Relaxed point defects in Mg3CdTe4 (P-4m2)

Each is one defect in a periodic cell, named by the atoms that it adds and removes. Nearby atoms may have rearranged, and its site needn't be the most stable one. Unless it was free, the lattice is the bulk crystal's, which may come from another functional.

One Cd vacancy (Cd7Mg24Te32), relaxed in r2SCAN+rVV10:
63
Lattice="-9.1421 -9.1421 0 0 -18.2842 0 0 9.1421 12.8945" pbc="T T T"
Mg 0 0 0.03
Mg -4.466 -18.284 0.098
Mg -4.677 -9.142 0.098
Mg 0 -9.142 0.132
Te -4.519 -20.625 1.594
Te 0 -15.971 1.584
Te -4.519 -15.944 1.594
Te -4.623 -11.482 1.594
Te -4.623 -6.802 1.594
Te 0 -2.313 1.584
Te 0 -11.478 1.657
Te 0 -6.806 1.657
Mg -6.805 -20.582 3.183
Mg -2.261 -16.119 3.238
Mg -6.805 -15.987 3.183
Mg -2.337 -11.44 3.183
Mg -6.882 -11.307 3.238
Mg -6.882 -6.977 3.238
Mg -2.337 -6.845 3.183
Mg -2.261 -2.165 3.238
Te -6.859 -18.284 4.771
Te -6.762 -13.678 4.786
Te -2.38 -13.749 4.786
Te -2.283 -9.142 4.771
Te -6.762 -4.606 4.786
Te -2.38 -4.536 4.786
Te -7.067 -9.142 4.875
Te -2.075 0 4.875
Cd 0 -13.311 6.076
Cd 0 -4.973 6.076
Cd -4.447 -18.284 6.267
Cd -4.695 -9.142 6.267
Cd 0 -9.142 6.44
Cd -4.571 -13.713 6.618
Cd -4.571 -4.571 6.618
Te -4.529 -16.081 8.111
Te 0 -11.442 8.13
Te -4.614 -11.346 8.111
Te -4.614 -6.939 8.111
Te 0 -6.842 8.13
Te -4.529 -2.204 8.111
Te 0 -1.408 8.11
Te 0 1.408 8.11
Mg -6.802 -15.987 9.692
Mg -2.34 -11.44 9.692
Mg -6.901 -11.238 9.723
Mg -6.901 -7.046 9.723
Mg -2.34 -6.844 9.692
Mg -6.802 -2.298 9.692
Mg -2.241 -2.096 9.723
Mg -2.241 2.096 9.723
Te -6.887 -13.638 11.199
Te -6.887 -4.646 11.199
Te -2.255 -4.496 11.199
Te -2.255 4.496 11.199
Te -2.259 -9.142 11.281
Te -6.883 0 11.281
Te -6.799 -9.142 11.519
Te -2.343 0 11.519
Mg -4.571 -13.713 12.8
Mg -4.571 -4.571 12.8
Mg 0 -4.567 12.862
Mg 0 4.567 12.862
